Relaxed structures: R-3m PdCoO2(0001) on P63mc MoN(11-20)

8 cells of PdCoO2(0001) on 1 of MoN(11-20), with [1-210] along [0001]; the film is strained by +1.8% and +0.1% in the plane and −0.1% along its normal. The learned potential PET-MAD placed the film on the substrate, for up to three pairs of terminations. DFT then relaxed up to 6 Å on each side of the interface, with the rest of the substrate held and the rest of the film rigid, and the same atoms of each slab alone.

The interface (16 Co, 40 Mo, 40 N, 32 O and 16 Pd atoms), relaxed in r2SCAN+rVV10:
144
Lattice="5.6371 0 0 0 9.9304 0 0 0 38.4" pbc="T T F"
N 1.422 3.438 6.95
N 4.241 6.485 6.95
N 4.188 1.51 6.953
N 1.374 8.415 6.951
Mo 2.816 0.001 7.176
Mo 2.813 4.908 7.159
Mo 5.632 5.018 7.159
Mo 5.632 9.921 7.177
Mo 0.012 2.472 8.045
Mo 2.829 7.449 8.046
N 1.403 0.863 8.382
Mo 2.821 2.507 8.416
N 4.281 4.103 8.368
N 1.462 5.819 8.37
Mo 0.002 7.42 8.416
N 4.22 9.058 8.382
Mo 2.832 0.026 9.829
N 4.295 1.666 9.768
N 1.28 3.292 9.764
Mo 2.81 4.859 9.82
Mo 5.629 5.065 9.817
N 4.1 6.632 9.766
N 1.475 8.258 9.765
Mo 0.014 9.899 9.825
Mo 2.818 2.522 11.079
Mo 5.636 7.405 11.078
N 1.448 0.816 11.236
N 4.256 4.137 11.223
N 1.436 5.791 11.222
N 4.27 9.112 11.237
Mo 5.636 2.422 11.323
Mo 2.818 7.509 11.323
Mo 0.01 0.134 12.664
N 4.097 1.655 12.664
N 1.456 3.312 12.664
Mo 2.793 4.965 12.664
Mo 5.612 4.965 12.664
N 4.275 6.619 12.664
N 1.278 8.275 12.664
Mo 2.828 9.797 12.664
Mo 0.01 2.416 13.981
Mo 2.828 7.515 13.981
N 1.456 0.827 14.098
N 4.275 4.138 14.096
N 1.456 5.792 14.096
N 4.275 9.104 14.098
Mo 2.828 2.549 14.213
Mo 0.01 7.381 14.213
Mo 5.603 0.034 15.524
N 4.246 1.648 15.504
N 1.275 3.309 15.523
Mo 2.83 4.825 15.54
N 4.097 6.617 15.519
N 1.421 8.283 15.497
Mo 2.782 9.893 15.525
Mo 0.014 5.103 15.561
Mo 2.839 2.552 16.855
N 4.306 4.104 16.95
N 1.505 5.83 16.945
Mo 0.019 7.386 16.878
N 1.486 0.83 16.958
Mo 0.017 2.361 17.022
Mo 2.83 7.573 16.98
N 4.298 9.1 16.962
N 1.345 3.338 18.343
N 4.183 6.587 18.326
Mo 0.032 0.126 18.385
N 4.128 1.613 18.368
Mo 2.834 4.883 18.399
Mo 0.021 5.065 18.353
N 1.283 8.315 18.372
Mo 2.848 9.828 18.421
Mo 2.869 2.68 19.636
Mo 2.858 7.583 19.601
N 1.485 0.917 19.703
Mo 0.017 2.372 19.679
N 4.343 4.079 19.722
N 1.478 5.855 19.716
Mo 0.027 7.276 19.696
N 4.348 9.005 19.708
Pd 1.055 0.893 21.703
Pd 3.886 1.524 21.733
Pd 4.702 3.996 21.725
Pd 1.065 5.855 21.718
Pd 3.862 6.491 21.736
Pd 4.703 8.947 21.71
Pd 1.795 3.354 21.764
Pd 1.812 8.324 21.759
O 0.768 1.169 23.754
O 3.566 1.188 23.805
O 2.158 3.685 23.821
O 4.966 3.706 23.761
O 0.769 6.138 23.761
O 3.567 6.153 23.808
O 2.155 8.651 23.82
O 4.965 8.673 23.756
Co 2.16 2.029 24.746
Co 4.973 2.03 24.723
Co 0.75 4.515 24.747
Co 2.16 6.996 24.748
Co 4.974 6.998 24.724
Co 0.749 9.48 24.743
Co 3.567 9.484 24.75
Co 3.568 4.519 24.753
O 2.154 0.38 25.695
O 4.979 0.395 25.685
O 0.742 2.863 25.683
O 3.575 2.859 25.689
O 2.155 5.346 25.696
O 4.98 5.362 25.687
O 0.741 7.83 25.684
O 3.575 7.827 25.689
Pd 2.16 0.381 27.682
Pd 4.978 0.381 27.682
Pd 0.751 2.864 27.682
Pd 3.569 2.864 27.682
Pd 2.16 5.346 27.682
Pd 4.978 5.346 27.682
Pd 0.751 7.829 27.682
Pd 3.569 7.829 27.682
O 2.163 0.381 29.647
O 4.981 0.381 29.647
O 0.753 2.863 29.647
O 3.572 2.863 29.647
O 2.163 5.346 29.647
O 4.981 5.346 29.647
O 0.753 7.829 29.647
O 3.572 7.829 29.647
Co 0.752 1.217 30.621
Co 3.571 1.217 30.621
Co 2.162 3.699 30.621
Co 4.98 3.699 30.621
Co 0.752 6.182 30.621
Co 3.571 6.182 30.621
Co 2.162 8.665 30.621
Co 4.98 8.665 30.621
O 2.161 2.049 31.476
O 4.98 2.049 31.476
O 0.752 4.532 31.476
O 3.571 4.532 31.476
O 2.161 7.014 31.476
O 4.98 7.014 31.476
O 0.752 9.497 31.476
O 3.571 9.497 31.476

The strained slab of R-3m PdCoO2(0001) alone (16 Co, 32 O and 16 Pd atoms), relaxed in r2SCAN+rVV10:
64
Lattice="5.6371 0 0 0 9.9304 0 0 0 23.04" pbc="T T F"
Pd 0.741 1.238 6.652
Pd 3.56 1.237 6.652
Pd 2.151 3.72 6.652
Pd 4.969 3.72 6.652
Pd 0.741 6.203 6.652
Pd 3.56 6.202 6.652
Pd 2.151 8.685 6.652
Pd 4.969 8.685 6.652
O 0.738 1.223 8.69
O 3.556 1.223 8.69
O 2.147 3.705 8.69
O 4.966 3.705 8.69
O 0.738 6.188 8.69
O 3.556 6.188 8.69
O 2.147 8.671 8.69
O 4.965 8.671 8.69
Co 2.147 2.057 9.638
Co 4.965 2.057 9.638
Co 0.738 4.54 9.638
Co 3.556 4.54 9.637
Co 2.147 7.022 9.638
Co 4.966 7.022 9.638
Co 0.738 9.505 9.637
Co 3.556 9.505 9.638
O 2.147 0.409 10.59
O 4.966 0.409 10.59
O 0.738 2.892 10.59
O 3.556 2.892 10.59
O 2.147 5.374 10.59
O 4.965 5.374 10.59
O 0.738 7.857 10.59
O 3.556 7.857 10.59
Pd 2.148 0.408 12.589
Pd 4.967 0.408 12.589
Pd 0.739 2.891 12.589
Pd 3.558 2.891 12.589
Pd 2.148 5.373 12.589
Pd 4.967 5.373 12.589
Pd 0.739 7.856 12.589
Pd 3.558 7.856 12.589
O 2.151 0.408 14.554
O 4.97 0.408 14.554
O 0.742 2.891 14.554
O 3.56 2.891 14.554
O 2.151 5.373 14.554
O 4.97 5.373 14.554
O 0.742 7.856 14.554
O 3.56 7.856 14.554
Co 0.741 1.244 15.528
Co 3.559 1.244 15.528
Co 2.15 3.727 15.528
Co 4.969 3.727 15.528
Co 0.741 6.209 15.528
Co 3.559 6.209 15.528
Co 2.15 8.692 15.528
Co 4.969 8.692 15.528
O 2.15 2.076 16.383
O 4.968 2.076 16.383
O 0.74 4.559 16.383
O 3.559 4.559 16.383
O 2.15 7.042 16.383
O 4.968 7.042 16.383
O 0.74 9.524 16.383
O 3.559 9.524 16.383

The interface (16 Co, 40 Mo, 40 N, 32 O and 16 Pd atoms), relaxed in r2SCAN+rVV10:
144
Lattice="5.6371 0 0 0 9.9304 0 0 0 38.4" pbc="T T F"
N 1.451 0.957 6.958
N 4.27 3.988 6.969
N 1.453 5.939 6.966
N 4.266 8.97 6.961
Mo 0.028 2.392 7.157
Mo 2.852 2.537 7.184
Mo 0.032 7.383 7.184
Mo 2.85 7.53 7.158
Mo 5.631 0.042 8.255
Mo 2.825 4.908 8.265
Mo 0.007 5.015 8.274
Mo 2.812 9.88 8.255
N 4.185 1.625 8.398
N 1.34 3.333 8.379
N 4.16 6.589 8.38
N 1.365 8.297 8.398
N 1.481 0.824 9.777
Mo 2.813 2.588 9.796
N 4.279 4.144 9.76
N 1.462 5.778 9.758
Mo 5.631 7.337 9.794
N 4.299 9.098 9.778
Mo 5.635 2.415 9.874
Mo 2.814 7.512 9.877
Mo 0.005 0.136 11.203
N 4.102 1.655 11.23
N 1.415 3.314 11.233
Mo 2.827 4.908 11.17
Mo 0.008 5.019 11.165
N 4.237 6.616 11.235
N 1.282 8.272 11.229
Mo 2.825 9.794 11.205
Mo 0.01 2.416 12.539
Mo 2.828 7.515 12.539
N 1.456 0.827 12.656
N 4.275 4.138 12.653
N 1.456 5.792 12.653
N 4.275 9.104 12.656
Mo 2.828 2.549 12.77
Mo 0.01 7.381 12.77
Mo 2.793 0 14.088
Mo 5.612 0 14.088
N 4.275 1.654 14.088
N 1.278 3.31 14.088
Mo 2.828 4.832 14.088
Mo 0.01 5.099 14.088
N 4.097 6.62 14.088
N 1.456 8.277 14.088
Mo 0.016 7.37 15.449
N 1.466 0.825 15.509
Mo 2.834 2.575 15.457
N 4.318 4.132 15.498
N 1.476 5.797 15.499
N 4.288 9.103 15.506
Mo 0.009 2.369 15.639
Mo 2.835 7.542 15.648
N 1.388 3.332 16.948
Mo 2.808 4.877 16.88
N 4.202 6.606 16.95
Mo 2.812 9.824 16.912
Mo 5.627 0.104 16.952
N 4.104 1.637 16.953
Mo 5.626 5.06 16.95
N 1.294 8.291 16.956
N 1.476 0.874 18.342
Mo 5.623 2.408 18.309
N 1.488 5.818 18.343
N 4.316 4.116 18.35
Mo 5.624 7.316 18.434
Mo 2.799 7.523 18.363
N 4.33 9.057 18.355
Mo 2.819 2.573 18.469
Mo 2.788 4.783 19.622
Mo 2.77 9.785 19.592
Mo 5.606 0.125 19.668
N 4.182 1.581 19.709
N 1.293 3.384 19.729
Mo 5.631 5.109 19.686
N 4.152 6.538 19.716
N 1.316 8.36 19.709
Pd 1.773 0.958 21.727
Pd 4.601 1.577 21.712
Pd 0.934 3.453 21.721
Pd 1.755 5.923 21.738
Pd 4.573 6.546 21.715
Pd 0.929 8.427 21.71
Pd 3.822 9.05 21.743
Pd 3.828 4.076 21.764
O 2.061 1.282 23.808
O 4.867 1.308 23.753
O 0.671 3.74 23.761
O 3.469 3.747 23.817
O 2.062 6.246 23.809
O 4.869 6.271 23.755
O 0.667 8.704 23.751
O 3.469 8.714 23.808
Co 0.653 2.113 24.737
Co 3.469 2.114 24.75
Co 2.062 4.594 24.746
Co 4.878 4.594 24.725
Co 0.653 7.079 24.736
Co 3.47 7.081 24.748
Co 2.062 9.559 24.741
Co 4.877 9.559 24.72
O 0.645 0.463 25.677
O 3.478 0.456 25.685
O 2.057 2.942 25.693
O 4.885 2.957 25.684
O 0.646 5.431 25.679
O 3.479 5.424 25.687
O 2.057 7.909 25.69
O 4.885 7.923 25.682
Pd 0.653 0.462 27.678
Pd 3.472 0.462 27.678
Pd 2.062 2.945 27.678
Pd 4.881 2.945 27.678
Pd 0.653 5.428 27.678
Pd 3.472 5.428 27.678
Pd 2.062 7.91 27.678
Pd 4.881 7.91 27.678
O 0.656 0.462 29.643
O 3.474 0.462 29.643
O 2.065 2.945 29.643
O 4.884 2.945 29.643
O 0.656 5.427 29.643
O 3.474 5.427 29.643
O 2.065 7.91 29.643
O 4.884 7.91 29.643
Co 2.064 1.298 30.617
Co 4.883 1.298 30.617
Co 0.655 3.781 30.617
Co 3.474 3.781 30.617
Co 2.064 6.263 30.617
Co 4.883 6.263 30.617
Co 0.655 8.746 30.617
Co 3.474 8.746 30.617
O 0.655 2.13 31.472
O 3.473 2.13 31.472
O 2.064 4.613 31.472
O 4.882 4.613 31.472
O 0.655 7.096 31.472
O 3.473 7.096 31.472
O 2.064 9.578 31.472
O 4.882 9.578 31.472

The interface (16 Co, 40 Mo, 40 N, 32 O and 16 Pd atoms), relaxed in r2SCAN+rVV10:
144
Lattice="5.6371 0 0 0 9.9304 0 0 0 40.32" pbc="T T F"
N 1.451 5.931 7.448
N 4.244 8.988 7.418
Mo 0.034 7.427 7.577
Mo 2.841 7.53 7.559
N 4.201 6.532 8.694
N 1.36 3.403 8.838
Mo 0.107 5.057 8.829
N 1.401 8.34 8.755
Mo 5.545 9.87 8.834
N 4.222 1.556 8.855
Mo 2.744 4.979 8.874
Mo 2.912 9.85 8.861
Mo 2.823 2.545 9.895
N 1.436 0.856 10.074
N 4.265 4.109 10.078
Mo 5.629 7.415 10.137
Mo 0.004 2.451 10.245
N 1.425 5.812 10.213
Mo 2.812 7.473 10.231
N 4.272 9.074 10.214
Mo 0.014 0.14 11.585
N 4.104 1.669 11.596
N 1.484 3.274 11.587
Mo 0.006 4.882 11.577
Mo 2.849 4.931 11.576
N 4.284 6.603 11.594
N 1.295 8.276 11.596
Mo 2.81 9.84 11.612
Mo 0.01 2.416 12.91
Mo 2.828 7.515 12.91
N 1.456 0.827 13.027
N 4.275 4.138 13.024
N 1.456 5.792 13.024
N 4.275 9.104 13.027
Mo 2.828 2.549 13.141
Mo 0.01 7.381 13.141
Mo 2.793 0 14.459
Mo 5.612 0 14.459
N 4.275 1.654 14.459
N 1.278 3.31 14.459
Mo 2.828 4.832 14.459
Mo 0.01 5.099 14.459
N 4.097 6.62 14.459
N 1.456 8.277 14.459
Mo 2.828 2.549 15.776
Mo 0.01 7.381 15.776
N 1.456 0.827 15.891
N 4.275 4.138 15.893
N 1.456 5.792 15.893
N 4.275 9.104 15.891
Mo 0.004 2.393 16.011
Mo 2.822 7.561 15.972
Mo 0.011 0.115 17.342
N 4.089 1.637 17.314
N 1.404 3.314 17.308
Mo 2.807 4.877 17.338
Mo 5.617 5.04 17.266
N 4.205 6.609 17.287
N 1.277 8.276 17.31
Mo 2.816 9.798 17.305
N 1.506 0.869 18.749
Mo 5.603 2.397 18.678
N 4.308 4.131 18.736
N 1.457 5.783 18.735
Mo 2.813 7.508 18.682
N 4.291 9.082 18.714
Mo 2.784 2.625 18.825
Mo 5.631 7.34 18.794
Mo 5.599 0.147 20.035
N 4.163 1.604 20.079
N 1.265 3.336 20.114
Mo 2.791 4.796 20.092
N 4.102 6.547 20.131
N 1.323 8.336 20.11
Mo 5.618 5.039 20.217
Mo 2.82 9.854 20.189
N 1.593 5.867 21.376
Mo 0.017 7.224 21.407
Mo 2.841 7.699 21.427
N 4.411 9.041 21.375
Pd 3.705 2.559 21.827
Pd 0.899 2.486 21.931
Pd 2.161 0.243 22.858
Pd 5.001 4.74 22.866
Pd 2.039 5.176 23.172
Pd 4.846 9.726 23.173
Pd 4.103 7.153 23.498
Pd 1.299 7.736 23.486
O 2.146 0.035 25.216
O 4.97 0.048 25.233
O 0.735 2.522 25.204
O 3.558 2.522 25.215
O 2.152 4.984 25.238
O 4.959 4.992 25.22
O 0.724 7.489 25.407
O 3.529 7.483 25.403
Co 2.145 1.705 26.152
Co 4.967 1.711 26.158
Co 0.731 4.138 26.168
Co 3.559 4.137 26.171
Co 0.733 9.165 26.24
Co 3.546 9.166 26.227
Co 2.134 6.627 26.285
Co 4.952 6.623 26.278
O 0.738 0.882 27.146
O 3.554 0.878 27.143
O 2.144 3.325 27.139
O 4.965 3.328 27.138
O 0.725 5.77 27.177
O 3.549 5.771 27.177
O 2.14 8.321 27.189
O 4.955 8.321 27.191
Pd 0.734 0.853 29.151
Pd 3.553 0.853 29.151
Pd 2.143 3.335 29.151
Pd 4.962 3.335 29.151
Pd 0.734 5.818 29.151
Pd 3.553 5.818 29.151
Pd 2.143 8.3 29.151
Pd 4.962 8.3 29.151
O 0.737 0.853 31.116
O 3.555 0.853 31.116
O 2.146 3.336 31.116
O 4.965 3.336 31.116
O 0.737 5.818 31.116
O 3.555 5.818 31.116
O 2.146 8.301 31.116
O 4.965 8.301 31.116
Co 2.145 0.017 32.09
Co 4.964 0.017 32.09
Co 0.736 2.499 32.09
Co 3.554 2.499 32.09
Co 2.145 4.982 32.09
Co 4.964 4.982 32.09
Co 0.736 7.465 32.09
Co 3.554 7.465 32.09
O 2.145 1.667 32.946
O 4.963 1.667 32.946
O 0.736 4.15 32.946
O 3.554 4.15 32.946
O 2.145 6.632 32.946
O 4.963 6.632 32.946
O 0.736 9.115 32.946
O 3.554 9.115 32.946
